Relaxed surfaces of MgPdO3 (R-3)

Miller indices refer to the conventional cell with roughly a = 5.2 Å, c = 13.8 Å. A slab's termination, or an adsorbate's site, needn't be the most stable one. Unless it was free, the lattice is the bulk crystal's, which may come from another functional.

A (0001) slab (6 Mg, 18 O and 6 Pd atoms), relaxed in r2SCAN+rVV10:
30
Lattice="5.1234 0 0 -2.5617 4.437 0 0 0 27.3664" pbc="T T F"
O 1.899 0.048 7.9
O 4.132 1.62 7.9
O 1.654 2.769 7.9
Mg 0 0 8.317
Pd 0 2.958 8.928
Pd 2.562 1.479 9.064
O 0.766 1.503 10.09
O -1.643 3.022 10.09
O 0.877 4.349 10.09
Mg 0 0 11.144
Mg 0 2.958 11.643
O 1.567 0.037 12.562
O 4.308 1.338 12.562
O 1.81 3.061 12.562
Pd 2.562 1.479 13.557
Pd 0 0 13.809
O 3.377 0.141 14.805
O 0.995 1.442 14.805
O 3.313 2.855 14.805
Mg 0 2.958 15.724
Mg 2.562 1.479 16.222
O -0.877 1.567 17.276
O 1.643 2.894 17.276
O -0.766 4.413 17.276
Pd 0 0 18.302
Pd 0 2.958 18.439
Mg 2.562 1.479 19.05
O 0.663 1.431 19.467
O -1.654 3.147 19.467
O 0.991 4.296 19.467
